Relaxed structures: amorphous SiO2/HfO2 with an oxide layer of 50% Al and 50% Ce

Each slab has the added oxide between SiO2 below and HfO2 above. Learned potentials melted, quenched and relaxed it. DFT then relaxed only its middle, for up to 12 steps.

A slab (Al4Ce4Hf24O110Si24), relaxed in r2SCAN:
166
Lattice="10.5 0 0 0 10.5 0 0 0 29" pbc="T T F"
O 8.393 4.509 5.139
O 8.244 7.063 5.129
O 7.973 9.884 5.213
O 0.347 5.81 5.35
O 7.394 2.097 5.481
O 5.726 4.216 5.614
O 3.001 4.612 5.643
Si 9.213 5.822 5.665
O 9.852 1.128 5.817
Si 7.237 3.66 5.918
Si 8.248 0.815 5.99
Si 8.273 8.459 5.97
O 0.649 3.451 6.061
Si 1.443 4.853 6.153
O 4.195 2.248 6.25
Si 4.308 3.884 6.337
O 9.821 8.393 6.407
Si 0.405 1.994 6.697
O 1.873 1.411 6.948
O 1.326 9.439 7.217
Si 3.43 1.327 7.338
O 9.158 5.789 7.292
O 7.431 8.527 7.386
O 3.8 10.243 7.442
O 7.784 0.582 7.543
O 7.485 3.846 7.53
O 1.698 5.361 7.684
Si 0.031 8.687 7.81
O 4.382 4.26 7.941
O 3.086 7.684 8.004
O 10.147 2.132 8.093
Si 2.68 9.255 8.065
Si 8.338 4.94 8.388
Si 7.905 9.722 8.424
Si 1.965 6.646 8.623
O 0.535 7.417 8.68
O 3.798 1.893 8.81
O 9.495 9.501 8.754
O 7.375 5.938 9.248
Si 4.598 3.198 9.255
O 9.428 4.363 9.412
Si 10.016 2.854 9.518
O 2.474 9.643 9.609
O 6.08 2.574 9.709
O 7.14 10.378 9.732
O 8.78 1.999 10.146
O 1.032 3.136 10.088
O 2.009 5.833 10.052
Si 7.222 1.474 10.279
O 3.669 3.841 10.438
Si 2.109 4.26 10.674
Si 7.054 6.215 10.821
O 5.605 6.885 11.03
Si 2.505 9.34 11.212
O 3.259 7.895 11.425
O 8.121 7.29 11.477
O 7.273 4.818 11.582
O 0.941 9.028 11.593
O 7.062 1.381 11.883
O 3.024 0.068 12.066
Ce 0.334 6.585 12.08
O 1.559 4.577 12.152
Si 4.498 7.172 12.216
O 9.607 0.722 12.82
O 7.279 9.356 12.943
Al 0.073 9.79 12.919
Si 8.207 1.52 13.02
O 8.718 3.057 12.99
Si 7.973 4.495 13.048
O 4.246 5.788 12.972
Si 8.097 7.963 13.003
O 9.281 5.49 13.124
O 9.657 8.315 13.204
O 4.961 8.293 13.293
O 3.774 3.202 13.53
O 1.543 6.909 13.584
O 5.464 0.492 13.759
Si 5.912 9.458 13.837
O 6.696 4.392 14.03
Al 4.961 4.481 13.971
Ce 3.262 1.059 14.052
O 7.489 7.176 14.251
O 0.914 10.155 14.391
Ce 2.071 4.506 14.485
O 7.907 1.212 14.61
O 1.411 2.355 14.651
Hf 10.219 1.379 15.223
O 3.384 9.748 15.228
O 4.094 4.774 15.508
O 6.208 9.454 15.495
Al 6.353 0.912 15.551
Ce 1.502 8.176 15.598
O 0.841 5.626 15.72
O 4.729 1.736 15.774
O 3.399 7.239 16.078
O 9.46 8.758 16.109
O 9.774 2.917 16.245
Hf 7.803 7.615 16.222
O 8.658 6.061 16.928
Hf 4.303 8.999 16.871
O 5.9 7.273 17.047
O 10.488 0.607 17.05
O 6.833 1.189 17.241
Al 10.35 5.688 17.194
Hf 4.413 5.743 17.307
O 2.244 9.114 17.434
O 5.545 3.947 17.616
Hf 4.632 2.129 17.716
O 0.49 7.309 17.717
Hf 9.793 9.438 18.024
O 4.83 0.041 18.112
Hf 9.821 2.406 18.221
O 2.718 5.626 18.224
O 7.787 8.658 18.201
O 0.284 4.351 18.253
O 2.972 2.871 18.39
O 8.212 3.407 18.563
O 4.131 7.873 18.653
O 8.79 0.469 18.972
Hf 2.088 7.662 18.984
Hf 6.75 0.393 19.132
Hf 6.228 7.62 19.18
O 5.385 5.73 19.3
Hf 6.636 4.069 19.356
Hf 1.838 4.084 19.52
O 5.751 2.243 19.601
O 0.556 9.163 19.606
O 0.561 2.421 19.858
O 1.404 6.131 20.116
O 5.998 9.259 20.2
O 7.015 6.676 20.796
O 9.334 7.681 21.082
O 8.78 3.668 21.257
O 3.675 4.088 21.363
Hf 10.1 9.618 21.438
O 3.692 0.708 21.523
O 6.306 0.706 21.473
O 9.012 0.811 21.501
O 6.203 4.153 21.482
O 3.742 7.558 21.488
O 0.92 4.181 21.706
Hf 0.251 6.177 21.689
Hf 5.182 2.435 21.859
Hf 5.288 5.968 21.889
O 0.992 0.522 22.031
Hf 10.35 2.379 21.966
O 1.014 8.126 22.236
Hf 5.089 9.647 22.202
Hf 7.863 7.389 22.561
O 5.888 7.916 22.691
Hf 7.774 4.081 22.884
O 9.167 5.814 22.897
Hf 7.642 0.768 23.037
Hf 2.468 4.184 23.009
O 8.602 9.289 23
Hf 2.708 7.53 23.146
Hf 2.568 0.904 23.17
O 3.815 2.505 23.399
O 6.536 2.52 23.367
O 3.893 5.796 23.408
O 6.737 5.755 23.387
O 9.011 2.438 23.519
O 1.439 5.939 23.45
O 1.337 2.514 23.571
O 3.269 9.485 23.594
O 6.026 10.325 23.777

A slab (Al4Ce4Hf24O110Si24), relaxed in r2SCAN:
166
Lattice="10.5 0 0 0 10.5 0 0 0 29" pbc="T T F"
O 4.413 2.258 5.24
O 3.94 5.146 5.291
O 2.058 3.404 5.429
O 4.41 7.723 5.545
O 5.436 10.142 5.632
O 2.868 0.084 5.701
O 1.858 6.798 5.7
O 9.622 7.086 5.749
Si 3.628 3.621 5.774
O 0.536 1.276 5.938
O 7.02 7.79 5.906
Si 4.308 0.776 5.989
Si 3.434 6.524 6.027
O 0.703 9.109 6.119
Si 5.616 8.594 6.196
O 10.113 3.799 6.27
Si 0.883 2.815 6.358
O 7.891 5.193 6.379
Si 0.564 7.515 6.376
Si 1.424 10.497 6.438
Si 8.194 6.815 6.5
Si 8.693 3.921 7.043
O 8.135 2.381 7.091
O 3.928 3.719 7.363
O 4.317 1.161 7.581
O 3.536 6.479 7.636
O 5.439 8.671 7.812
O 1.507 2.741 7.875
O 0.491 7.145 7.973
O 1.609 0.13 8.06
O 6.822 0.281 8.109
O 8.406 7.182 8.081
Si 4.563 2.6 8.318
Si 7.302 1.797 8.375
O 6.127 2.892 8.416
O 8.848 4.271 8.604
Si 1.221 1.483 8.862
Si 9.74 7.282 9.019
Si 6.03 9.64 8.963
O 10.138 1.514 9.193
Si 3.701 6.186 9.192
O 5.058 5.339 9.566
O 3.985 2.72 9.812
O 7.781 1.963 9.895
O 2.423 5.421 9.859
O 9.817 8.583 9.914
O 4.909 10.326 9.937
O 3.87 7.596 9.999
O 7.117 9.024 9.969
Si 8.9 4.693 10.128
O 9.927 5.986 10.139
O 1.855 1.493 10.333
Si 9.251 1.82 10.515
O 7.497 5.273 10.623
Al 8.589 9.394 10.832
Si 5.909 5.277 10.941
O 9.56 3.432 11
Si 3.1 2.226 11.065
O 9.172 0.514 11.45
Si 4.114 7.554 11.607
Si 4.913 10.438 11.562
Ce 1.507 5.302 11.726
O 5.437 6.591 11.849
O 3.887 1.14 11.969
O 2.488 3.423 11.985
O 5.715 4.075 12.005
O 6.35 0.242 12.198
O 4.348 9.032 12.189
O 2.808 6.846 12.271
O 8.415 8.716 12.453
O 7.885 6.322 13.598
O 10.423 7.391 13.721
Si 8.766 7.652 13.65
Hf 7.567 10.424 13.707
Ce 6.252 4.757 13.978
O 1.054 5.145 14.103
O 8.416 1.595 14.151
O 3.78 4.778 14.43
O 0.766 2.111 14.706
Si 0.806 6.591 14.875
O 8.4 8.74 14.85
O 6.137 0.029 15.029
Hf 2.153 3.67 15.146
O 3.156 1.859 15.291
O 2.361 7.015 15.381
O 8.169 4.196 15.459
Hf 9.382 2.483 15.615
O 5.795 3.037 15.605
O 5.733 5.803 15.799
Hf 1.523 0.604 15.939
Hf 4.965 1.307 15.906
Al 3.907 5.896 15.859
O 1.136 9.119 16.102
O 10.381 6.584 16.204
O 9.994 0.626 16.399
O 0.443 3.811 16.462
O 3.479 9.959 16.507
Al 2.641 8.273 16.748
O 3.017 4.606 16.824
Ce 9.498 8.986 16.858
Ce 6.885 4.383 17.185
O 4.002 7.109 17.268
O 8.235 2.425 17.391
O 1.792 1.139 17.814
Hf 10.347 5.135 17.826
O 4.792 1.534 17.91
O 8.461 5.798 18.006
O 7.843 8.61 18.078
O 1.609 5.961 18.291
Si 3.061 5.031 18.506
Hf 3.567 10.315 18.54
O 4.755 4.78 18.583
O 2.37 8.616 18.624
O 10.295 8.286 18.788
O 10.2 3.497 19.076
O 5.032 9.18 19.107
Hf 4.867 7.274 19.236
O 2.743 3.619 19.304
O 6.831 3.604 19.326
Hf 8.311 2.14 19.389
Hf 1.204 2.2 19.427
Hf 8.478 7.298 19.404
Hf 4.98 2.765 19.514
Al 1.236 7.394 19.503
O 10.054 1.048 19.889
O 6.609 1.196 19.914
O 10.224 6.215 19.943
O 3.199 6.257 19.887
O 6.604 6.556 19.864
O 3.144 1.136 19.979
O 1.368 2.277 21.533
O 4.869 2.275 21.531
O 8.37 2.275 21.531
O 1.368 7.528 21.541
O 4.868 7.526 21.536
O 8.373 7.525 21.539
O 1.371 5.002 21.733
O 4.869 5.001 21.732
O 8.372 5 21.731
O 4.871 10.249 21.728
O 8.375 10.248 21.731
O 1.371 10.25 21.73
Hf 3.121 0.865 22.016
Hf 6.623 0.863 22.015
Hf 10.122 0.865 22.018
Hf 3.12 6.116 22.024
Hf 6.622 6.114 22.022
Hf 10.121 6.116 22.025
Hf 1.37 3.528 23.119
Hf 4.87 3.526 23.117
Hf 8.371 3.526 23.117
Hf 1.371 8.781 23.123
Hf 4.872 8.779 23.12
Hf 8.373 8.778 23.122
O 3.123 2.234 23.487
O 6.621 2.234 23.485
O 10.118 2.232 23.49
O 3.119 4.674 23.547
O 6.621 4.674 23.545
O 10.121 4.673 23.547
O 3.126 7.485 23.496
O 6.618 7.486 23.49
O 10.119 7.483 23.499
O 3.12 9.927 23.543
O 6.623 9.926 23.542
O 10.123 9.925 23.546

A slab (Al4Ce4Hf24O110Si24), relaxed in r2SCAN:
166
Lattice="10.5 0 0 0 10.5 0 0 0 29" pbc="T T F"
O 0.461 9.756 5.167
O 0.655 1.933 5.272
O 9.621 7.134 5.362
O 3.019 0.403 5.6
O 9.746 4.379 5.666
Si 1.363 0.512 5.776
Si 9.87 8.713 5.86
O 8.379 9.39 5.85
Si 10.28 2.947 6.257
Si 9.252 5.818 6.31
O 5.738 10.232 6.279
O 7.651 5.815 6.715
O 3.642 8.702 6.718
Si 4.124 10.233 6.657
O 8.962 2.128 6.795
O 4.944 6.432 6.793
Si 7.14 9.61 6.907
O 2.16 6.698 7.256
O 0.056 8.493 7.313
O 1.25 0.537 7.393
Si 3.674 7.267 7.428
Si 6.43 6.566 7.508
O 0.745 3.134 7.572
O 6.796 8.162 7.571
O 10.139 5.967 7.666
Si 0.728 7.141 7.909
O 7.773 0.113 8.021
O 4.055 0.388 8.15
Si 8.644 1.46 8.247
Si 0.999 1.764 8.429
O 6.143 5.999 9.029
O 3.961 7.389 9.023
O 10.05 1.343 9.075
O 7.669 2.418 9.122
Si 3.171 0.31 9.515
O 2.197 1.661 9.522
O 0.902 7.322 9.514
O 2.146 9.562 9.632
Si 5.323 7.158 9.902
O 5.902 8.658 10.147
Si 1.479 8.411 10.543
Si 6.93 2.213 10.555
O 5.474 2.934 10.579
O 4.179 0.16 10.755
O 6.727 0.603 10.764
Si 5.636 9.97 11.089
O 5.168 6.496 11.336
O 3.113 3.304 11.525
O 0.291 8.973 11.514
O 2.583 7.768 11.571
O 7.732 2.88 11.763
O 0.138 3.115 11.818
Si 4.635 3.183 11.94
Al 1.689 2.487 12.012
O 9.234 0.599 12.139
O 1.51 0.665 12.216
Al 9.226 2.371 12.395
Si 0.102 10.322 12.386
O 5.633 9.47 12.617
O 5.168 4.431 12.841
Si 5.359 6.011 12.842
O 4.906 1.971 13.02
Si 2.697 7.412 13.126
O 1.496 6.433 13.585
O 6.717 6.413 13.62
O 4.076 6.689 13.625
O 2.057 2.55 13.782
O 2.724 8.694 14.13
Al 6.383 9.559 14.147
O 0.023 10.181 14.056
O 9.182 2.175 14.227
O 6.784 0.788 14.489
Si 5.413 1.684 14.521
O 8.06 9.132 14.511
Al 8.81 0.318 14.615
Ce 2.188 0.353 14.601
Si 0.764 6.147 14.997
O 9.855 6.89 15.033
Si 1.874 3.391 15.114
O 0.622 4.471 15.068
O 4.301 0.71 15.196
O 3.211 4.229 15.387
Ce 7.746 6.982 15.376
O 5.669 8.457 15.353
O 5.593 3.029 15.457
Si 4.635 4.148 16.141
Ce 3.81 7.935 16.088
O 1.433 2.236 16.166
Ce 9.43 3.003 16.187
O 8.927 0.806 16.342
O 8.542 5.028 16.332
O 5.289 5.643 16.281
O 1.763 6.493 16.259
O 2.139 9.944 16.501
O 4.262 3.877 17.718
O 4.276 9.104 17.828
O 0.021 4.455 18
O 7.127 6.919 18.027
Hf 1.616 0.49 18.148
O 7.073 9.638 18.094
O 6.984 1.666 18.185
O 10.393 1.83 18.167
O 3.549 6.661 18.198
O 10.418 6.989 18.234
O 10.443 9.783 18.166
O 3.579 1.292 18.256
O 7.079 4.391 18.279
Hf 1.6 5.848 18.297
Hf 8.717 0.371 18.421
Hf 5.39 0.292 18.51
Hf 5.445 5.554 18.482
Hf 8.78 5.581 18.475
O 2.014 4.194 19.473
O 2 9.442 19.502
Hf 3.625 2.888 19.587
Hf 3.647 8.226 19.641
Hf 7.097 8.272 19.646
Hf 7.061 2.991 19.717
Hf 0.15 3.104 19.681
Hf 0.066 8.403 19.658
O 8.889 4.156 19.934
O 5.229 4.17 19.985
O 8.78 9.411 19.951
O 5.321 9.463 20.037
O 5.331 1.631 20.126
O 8.769 1.629 20.12
O 1.757 1.7 20.063
O 1.776 6.944 20.061
O 5.374 6.905 20.066
O 8.726 6.882 20.125
O 0.06 2.794 21.781
O 3.557 2.796 21.778
O 7.058 2.797 21.779
O 0.062 8.047 21.774
O 3.56 8.046 21.776
O 7.062 8.047 21.775
O 0.059 0.268 21.975
O 3.559 0.269 21.971
O 7.061 0.271 21.973
O 0.056 5.519 21.975
O 3.56 5.519 21.974
O 7.057 5.519 21.973
Hf 1.808 1.383 22.262
Hf 5.31 1.384 22.26
Hf 8.811 1.384 22.264
Hf 1.808 6.633 22.259
Hf 5.309 6.634 22.26
Hf 8.807 6.633 22.261
Hf 0.058 4.047 23.365
Hf 3.558 4.046 23.363
Hf 7.056 4.047 23.363
Hf 0.059 9.294 23.362
Hf 3.559 9.297 23.361
Hf 7.06 9.298 23.361
O 1.809 2.751 23.735
O 5.308 2.75 23.733
O 8.81 2.752 23.736
O 1.808 8.001 23.73
O 5.311 8.003 23.731
O 8.809 8.002 23.732
O 1.808 5.192 23.786
O 5.308 5.193 23.788
O 8.805 5.193 23.789
O 1.81 10.442 23.788
O 5.308 10.443 23.785
O 8.808 10.444 23.79

A slab (Al4Ce4Hf24O110Si24), relaxed in r2SCAN:
166
Lattice="10.5 0 0 0 10.5 0 0 0 29" pbc="T T F"
O 3.448 8.718 5.127
O 0.634 7.739 5.281
O 6.03 9.548 5.256
O 8.596 8.468 5.615
O 4.009 0.845 5.723
Si 4.506 9.771 5.838
O 7.993 0.663 5.888
Si 2.166 7.961 5.852
O 9.42 3.087 6.006
Si 7.485 9.611 6.029
O 9.349 5.873 6.098
O 2.666 6.396 6.079
O 3.148 3.468 6.19
Si 9.773 7.464 6.171
O 10.472 0.589 6.272
Si 9.185 1.55 6.566
Si 3.411 1.947 6.785
Si 9.834 4.478 6.812
Si 2.521 4.906 6.787
O 0.948 4.583 6.96
O 1.863 9.152 6.967
Si 1.078 0.036 7.328
O 2.069 1.305 7.444
O 4.611 9.432 7.436
O 7.209 9.273 7.592
O 10.144 7.732 7.748
O 4.399 2.02 8.083
O 3.348 5.159 8.144
O 8.902 1.745 8.166
O 9.188 4.302 8.3
Si 5.838 8.989 8.39
O 6.765 4.593 8.562
O 0.243 10.16 8.668
O 5.655 7.423 8.778
Si 8.095 3.171 8.953
Si 10.372 8.659 9.059
Si 5.385 1.347 9.242
O 6.725 2.224 9.28
Si 6.249 5.932 9.313
O 5.747 10.242 9.426
Si 3.427 5.07 9.761
O 1.135 8.148 9.926
O 9.054 8.561 10.025
O 4.925 5.518 10.227
O 7.545 6.368 10.158
O 2.244 5.905 10.441
O 8.654 3.396 10.517
O 3.168 3.619 10.453
O 4.542 1.437 10.656
Si 8.705 7.206 10.834
O 10.108 6.375 11.012
Si 1.156 6.941 10.995
Si 3.85 2.608 11.473
Si 8.578 3.378 12.104
O 8.087 7.452 12.331
O 5.103 3.219 12.37
O 1.619 7.42 12.443
O 2.841 2.067 12.64
O 7.731 2.096 12.582
O 7.827 4.788 12.703
O 10.027 3.463 12.908
Al 6.124 1.857 13.104
O 5.304 0.358 13.432
Si 8.339 6.238 13.369
Al 2.567 7.513 13.84
O 9.796 6.405 13.931
Ce 5.453 4.814 14.006
O 3.094 9.165 14.018
Si 2.669 2.251 14.247
O 3.746 6.179 14.159
Si 10.424 3.28 14.483
Si 4.23 10.229 14.455
O 1.075 2.098 14.551
O 6.118 2.857 14.614
O 7.255 6.268 14.608
O 3.276 3.692 14.725
O 8.427 9.607 14.888
O 3.409 1.044 15.088
O 9.062 2.881 15.244
O 0.767 4.553 15.212
O 1.643 6.906 15.282
Al 2.531 5.245 15.352
Ce 10.4 9.674 15.38
Al 10.421 6.232 15.531
O 5.017 9.481 15.679
Hf 7.348 2.83 16.238
O 9.017 5.298 16.282
Hf 7.03 9.542 16.287
O 6.453 4.774 16.402
Si 7.511 6.08 16.402
O 9.885 7.804 16.397
O 10.004 0.747 16.457
O 6.682 0.996 16.52
O 6.671 7.525 16.565
O 3.375 5.495 16.915
Ce 4.274 7.838 17.5
O 3.048 9.691 17.784
Ce 4.432 0.92 17.988
O 3.175 2.716 18.012
O 8.395 2.752 18.041
O 8.313 9.594 17.963
O 5.791 2.865 18.052
O 8.089 6.257 18.119
O 0.322 6.149 18.237
O 5.707 9.533 18.15
O 0.359 2.76 18.283
Hf 4.409 4.391 18.314
O 0.362 9.628 18.274
Hf 9.719 0.972 18.47
Hf 9.578 4.469 18.491
O 5.312 6.223 18.458
Hf 9.626 7.936 18.485
O 2.874 7.715 19.326
Hf 1.84 2.658 19.642
Hf 1.886 9.612 19.589
O 2.936 0.871 19.738
Hf 7.02 2.69 19.722
O 2.918 4.559 19.695
Hf 6.997 9.645 19.736
O 8.202 0.926 19.821
Hf 1.666 6.16 19.766
Hf 6.854 6.284 19.776
O 8.177 4.463 19.909
O 8.222 7.958 19.954
O 0.471 0.938 20.122
O 5.693 0.969 20.067
O 0.386 4.445 20.174
O 5.642 4.372 20.157
O 0.446 7.917 20.172
O 5.725 7.994 20.257
O 1.587 2.697 21.828
O 6.837 2.687 21.829
O 1.589 6.186 21.823
O 6.839 6.189 21.826
O 1.589 9.689 21.827
O 6.84 9.683 21.828
O 4.312 2.687 22.022
O 9.56 2.692 22.02
O 4.314 6.187 22.019
O 9.563 6.189 22.016
O 4.313 9.686 22.019
O 9.565 9.692 22.022
Hf 0.177 0.942 22.312
Hf 5.428 0.936 22.313
Hf 0.18 4.441 22.309
Hf 5.429 4.438 22.312
Hf 0.18 7.938 22.307
Hf 5.432 7.936 22.312
Hf 2.843 2.688 23.411
Hf 8.094 2.689 23.412
Hf 2.844 6.186 23.408
Hf 8.097 6.187 23.41
Hf 2.845 9.685 23.41
Hf 8.095 9.687 23.411
O 1.551 0.944 23.781
O 3.991 0.935 23.835
O 6.8 0.937 23.782
O 9.241 0.94 23.837
O 1.552 4.444 23.785
O 3.994 4.437 23.836
O 6.803 4.441 23.782
O 9.244 4.439 23.835
O 1.553 7.938 23.779
O 3.993 7.936 23.836
O 6.804 7.938 23.786
O 9.245 7.937 23.832

A slab (Al4Ce4Hf24O110Si24), relaxed in r2SCAN:
166
Lattice="10.5 0 0 0 10.5 0 0 0 29" pbc="T T F"
O 0.962 0.732 5.309
O 6.463 9.793 5.256
O 8.982 10.395 5.316
O 3.79 0.089 5.537
O 8.366 7.775 5.494
O 9.45 2.54 5.557
O 7.145 3.904 5.636
Si 7.912 9.303 5.835
Si 9.97 1.032 5.917
O 9.337 5.275 5.867
O 4.889 5.607 5.94
O 4.597 8.189 5.984
Si 5.062 9.721 6.094
Si 2.286 0.317 6.173
O 4.737 3.018 6.18
Si 8.681 3.822 6.204
Si 5.747 4.28 6.371
Si 9.066 6.73 6.548
Si 4.341 6.861 6.845
O 0.046 7.358 6.878
O 1.889 9.407 6.885
O 2.49 1.681 7.047
O 2.732 6.909 7.19
Si 3.699 2.698 7.369
Si 1.471 7.931 7.442
O 9.979 0.842 7.533
O 7.829 9.237 7.468
O 5.452 10.163 7.633
O 8.748 3.639 7.824
O 8.011 6.479 7.808
O 3.157 4.156 7.91
O 6.177 4.528 7.922
O 5.326 6.929 8.154
O 0.675 4.201 8.548
Si 6.609 5.971 8.529
Si 6.807 9.943 8.523
O 4.516 2.015 8.588
O 7.55 0.861 8.823
Si 9.179 0.838 8.936
O 1.311 8.354 9.032
Si 9.713 3.715 9.105
Si 2.155 4.027 9.236
O 2.949 10.489 9.51
O 9.766 2.163 9.622
Si 3.662 1.425 9.827
O 6.845 8.983 9.807
O 2.478 2.579 9.97
O 9.518 10.185 10.026
O 6.739 6.254 10.123
Si 2.079 9.269 10.139
O 9.094 4.306 10.443
O 2.268 5.131 10.418
Si 6.815 7.754 10.854
O 2.994 8.203 10.913
O 4.767 1.175 10.969
O 1.192 10.022 11.322
Si 10.093 10.498 11.53
Al 8.856 2.921 11.622
O 5.446 8.034 11.632
O 7.103 2.531 11.686
O 9.845 1.497 12.043
Si 2.44 5.309 12.032
O 7.916 7.5 11.998
Si 3.962 7.695 12.087
Si 5.713 1.832 12.15
O 3.93 6.041 12.214
O 4.755 3.067 12.662
O 9.667 9.531 12.74
O 2.358 3.899 12.801
O 1.43 6.306 12.783
O 9.026 4.072 12.967
Ce 6.702 5.334 12.971
O 5.837 0.711 13.29
O 3.521 8.371 13.479
O 2.8 1.412 13.601
Si 3.396 2.926 13.594
Ce 1.843 10.042 13.931
O 6.173 7.028 14.034
Ce 8.451 8.345 14.1
O 6.306 4.193 14.477
Si 9.437 4.295 14.498
Al 1.112 6.447 14.489
O 0.194 7.949 14.733
O 8.497 5.671 14.762
O 7.892 10.453 14.912
Al 6.157 0.403 14.963
O 3.738 3.456 15.069
O 0.345 4.932 15.061
O 9.226 2.915 15.293
O 0.296 0.17 15.385
Ce 4.425 7.523 15.577
O 2.459 9.213 15.696
O 5.364 9.547 15.799
O 2.205 6.464 15.911
Hf 9.106 1.072 15.994
O 6.163 1.774 16.021
Hf 5.428 3.55 16.173
O 8.045 8.052 16.219
O 5.789 6.193 16.533
Hf 0.677 8.854 16.712
Hf 8.222 6.073 16.757
O 7.175 4.303 17.116
Hf 0.957 5.402 17.326
O 10.143 7.154 17.305
O 9.6 10.001 17.474
Al 5.129 9.725 17.607
O 4.107 0.586 17.817
O 9.543 4.808 17.839
O 8.647 1.782 17.862
O 4.397 4.328 17.855
O 4.381 8.053 17.857
O 1.695 3.735 18.047
Hf 8.266 8.666 18.434
O 1.686 8.806 18.394
O 6.7 9.692 18.358
Hf 5.774 5.663 18.602
O 7.53 6.782 18.59
Hf 8.287 3.562 18.799
O 1.2 0.985 18.881
O 1.879 6.107 18.963
Hf 9.867 0.805 19.293
Hf 3.069 0.781 19.421
Hf 3.013 4.29 19.373
Hf 3.021 7.814 19.416
O 6.599 4.197 19.531
O 4.255 6.05 19.917
O 3.805 2.545 19.979
O 9.554 2.629 20.045
O 3.903 9.534 20.037
O 9.33 9.489 19.954
O 2.824 0.797 21.645
O 8.077 0.803 21.631
O 8.077 4.299 21.631
O 2.827 7.785 21.645
O 8.079 7.797 21.629
O 2.825 4.287 21.652
O 0.102 0.799 21.841
O 5.348 0.799 21.829
O 0.103 4.297 21.844
O 5.35 4.297 21.834
O 0.105 7.799 21.836
O 5.351 7.795 21.825
Hf 4.23 2.547 22.131
Hf 9.487 2.549 22.123
Hf 4.232 6.045 22.13
Hf 9.488 6.049 22.119
Hf 4.234 9.545 22.122
Hf 9.489 9.549 22.12
Hf 1.57 0.795 23.232
Hf 6.818 0.799 23.214
Hf 1.568 4.294 23.236
Hf 6.822 4.299 23.216
Hf 1.57 7.794 23.23
Hf 6.821 7.798 23.211
O 2.861 2.539 23.609
O 8.108 2.553 23.588
O 2.86 6.043 23.604
O 8.109 6.053 23.583
O 2.861 9.54 23.593
O 5.67 9.549 23.644
O 8.109 9.549 23.581
O 0.418 2.546 23.66
O 5.669 2.549 23.65
O 0.417 6.049 23.656
O 5.67 6.052 23.65
O 0.419 9.546 23.657
